Relaxed structures: P63/mmc Tm(10-10) on R-3m LaCuO2(01-12)

6 cells of Tm(10-10) on 5 of LaCuO2(01-12), with [1-210] along [20-2-1]; the film is strained by +1.7% and −2.4% in the plane and +0.2% along its normal. The learned potential PET-MAD placed the film on the substrate, for up to three pairs of terminations. DFT then relaxed up to 6 Å on each side of the interface, with the rest of the substrate held and the rest of the film rigid, and the same atoms of each slab alone.

The interface (Cu30La30O60Tm48), relaxed in r2SCAN+rVV10:
168
Lattice="3.8319 6.0539 0 -15.3276 6.0539 0 0 0 43.2" pbc="T T F"
O -11.492 4.649 7.149
O -7.66 4.649 7.149
O -3.828 4.649 7.149
O 0.004 4.649 7.149
O -11.492 10.703 7.149
La -13.408 5.849 7.634
La -9.576 5.849 7.634
La -5.744 5.849 7.634
La -1.912 5.849 7.634
La 1.919 5.849 7.634
Cu -3.825 2.964 7.725
Cu 0.007 2.964 7.725
Cu -11.489 9.018 7.725
Cu -7.657 9.018 7.725
Cu -3.825 9.018 7.725
O 0.005 1.242 8.229
O -11.491 7.296 8.229
O -7.659 7.296 8.229
O -3.827 7.296 8.229
O 0.005 7.296 8.229
O -13.407 5.856 9.983
O -9.575 5.856 9.983
O -5.743 5.856 9.983
O -1.911 5.856 9.983
O 1.921 5.856 9.983
La 0 1.182 10.627
La -11.495 7.236 10.627
La -7.663 7.236 10.627
La -3.831 7.236 10.627
La 0 7.236 10.627
Cu -9.576 4.185 10.653
Cu -5.744 4.185 10.653
Cu -1.912 4.185 10.653
Cu 1.92 4.185 10.653
Cu -9.576 10.239 10.653
O -5.747 2.508 11.298
O -1.915 2.508 11.298
O -13.411 8.562 11.298
O -9.579 8.562 11.298
O -5.747 8.562 11.298
O 0 1.064 13.061
O -11.496 7.118 13.061
O -7.664 7.118 13.061
O -3.832 7.118 13.061
O 0 7.118 13.061
La -5.748 2.416 13.719
La -1.916 2.416 13.719
Cu -11.496 5.443 13.719
Cu -7.664 5.443 13.719
Cu -3.832 5.443 13.719
Cu 0 5.443 13.719
La -13.412 8.47 13.719
La -9.58 8.47 13.719
La -5.748 8.47 13.719
Cu -11.496 11.497 13.719
O -7.664 3.768 14.376
O -3.832 3.768 14.376
O 0 3.768 14.376
O -11.496 9.822 14.376
O -7.664 9.822 14.376
O -5.748 2.276 16.15
O -1.916 2.276 16.15
O -13.412 8.33 16.15
O -9.58 8.33 16.15
O -5.748 8.33 16.15
La -7.664 3.628 16.808
La -3.832 3.628 16.808
La 0 3.628 16.808
Cu -13.412 6.655 16.808
Cu -9.58 6.655 16.808
Cu -5.748 6.655 16.808
Cu -1.916 6.655 16.808
Cu 1.916 6.656 16.808
La -11.496 9.682 16.808
La -7.664 9.682 16.808
O -9.58 4.981 17.465
O -5.748 4.981 17.465
O -1.916 4.981 17.465
O 1.916 4.981 17.465
O -9.58 11.034 17.465
O -7.749 3.469 19.233
O 0.06 3.517 19.219
O -11.453 9.453 19.246
O -7.684 9.564 19.16
O -3.816 3.368 19.252
Cu 0.151 1.796 19.625
Cu -7.746 7.822 19.555
Cu -3.91 7.815 19.705
Cu -3.74 1.713 19.942
La -5.75 4.711 19.945
La -9.631 4.757 19.923
La -1.926 4.841 19.892
La -9.594 10.818 19.878
La 1.993 4.771 19.951
Cu -11.503 7.792 19.956
O -7.764 6.153 20.194
O 0.088 0.168 20.348
O -3.868 6.165 20.336
O -11.56 6.11 20.639
O 0.131 6.113 20.646
O -2.063 4.777 22.166
O -5.838 5.24 22.216
O 2.35 5.131 22.442
La -7.587 6.824 22.477
La -0.594 1.192 22.552
La -3.837 6.428 22.77
La -0.045 5.47 23.007
La -11.701 6.297 23.032
O -9.48 5.36 23.107
O -5.645 7.93 23.288
Cu -6.971 9.676 23.422
O -14.293 5.865 23.546
Tm -11.814 10.184 23.99
O -2.606 1.269 24.124
Cu -6.035 4.607 24.152
O -1.715 6.903 24.158
Cu -9.13 8.792 24.25
Cu 0.956 2.885 24.402
Tm -4.301 2.467 24.785
Cu -1.385 3.058 25.025
Tm -8.647 5.03 25.096
Tm -6.184 7.823 25.324
O -11.856 6.13 25.416
Tm -14.023 6.512 25.578
Tm -2.18 5.579 25.771
O 3.304 5.242 25.861
Tm 1.827 6.754 26.209
Tm -8.125 10.223 26.345
Tm -10.571 7.502 26.398
Tm -5.304 5.165 26.696
Tm -3.28 8.438 26.678
Tm 0.332 3.607 26.854
Tm -11.706 10.337 27.897
Tm -7.514 7.019 28.432
Tm -2.773 3.743 28.476
Tm -9.337 4 28.473
Tm -0.848 6.932 28.534
Tm -13.575 7.203 28.765
Tm -4.158 6.898 29.495
Tm -1.459 1.008 29.649
Tm -6.126 3.918 29.619
Tm -8.704 10.065 29.62
Tm -10.494 7.019 29.699
Tm 0.448 4.12 29.84
Tm -3.807 2.487 31.615
Tm -8.277 5.514 31.615
Tm -1.891 5.514 31.615
Tm -12.748 8.541 31.615
Tm -6.361 8.541 31.615
Tm -10.832 11.568 31.615
Tm -0.615 2.488 32.721
Tm -11.472 5.515 32.721
Tm -5.085 5.515 32.721
Tm 1.301 5.515 32.721
Tm -9.556 8.542 32.721
Tm -3.169 8.542 32.721
Tm -9.238 3.997 34.698
Tm -2.852 3.997 34.698
Tm -13.709 7.024 34.698
Tm -7.322 7.024 34.698
Tm -0.936 7.024 34.698
Tm -11.793 10.051 34.698
Tm -1.575 0.973 35.858
Tm -6.046 4 35.858
Tm 0.34 4 35.858
Tm -10.517 7.027 35.858
Tm -4.13 7.027 35.858
Tm -8.601 10.054 35.858

The strained slab of P63/mmc Tm(10-10) alone (Tm48), relaxed in r2SCAN+rVV10:
48
Lattice="3.8319 6.0539 0 -15.3276 6.0539 0 0 0 24" pbc="T T F"
Tm -4.021 2.465 7.01
Tm -8.492 5.492 7.01
Tm -2.105 5.492 7.011
Tm -12.964 8.52 7.01
Tm -6.576 8.519 7.01
Tm -11.048 11.547 7.011
Tm -0.829 2.465 8.1
Tm -11.686 5.492 8.099
Tm -5.299 5.492 8.1
Tm 1.087 5.492 8.101
Tm -9.77 8.519 8.099
Tm -3.383 8.519 8.1
Tm -9.45 3.979 9.97
Tm -3.064 3.978 9.97
Tm -13.921 7.006 9.97
Tm -7.534 7.006 9.97
Tm -1.148 7.006 9.97
Tm -12.005 10.032 9.97
Tm -1.786 0.951 11.032
Tm -6.257 3.978 11.032
Tm 0.13 3.978 11.032
Tm -10.727 7.005 11.032
Tm -4.341 7.005 11.032
Tm -8.811 10.032 11.032
Tm -4.022 2.463 13.088
Tm -8.493 5.49 13.088
Tm -2.107 5.49 13.088
Tm -12.964 8.517 13.088
Tm -6.577 8.517 13.088
Tm -11.048 11.544 13.088
Tm -0.83 2.464 14.194
Tm -11.687 5.491 14.194
Tm -5.301 5.491 14.194
Tm 1.085 5.491 14.194
Tm -9.771 8.518 14.194
Tm -3.385 8.518 14.194
Tm -9.454 3.973 16.171
Tm -3.067 3.973 16.171
Tm -13.924 7 16.171
Tm -7.538 7 16.171
Tm -1.151 7 16.171
Tm -12.008 10.027 16.171
Tm -1.791 0.949 17.331
Tm -6.262 3.976 17.331
Tm 0.125 3.976 17.331
Tm -10.732 7.003 17.331
Tm -4.346 7.003 17.331
Tm -8.816 10.03 17.331
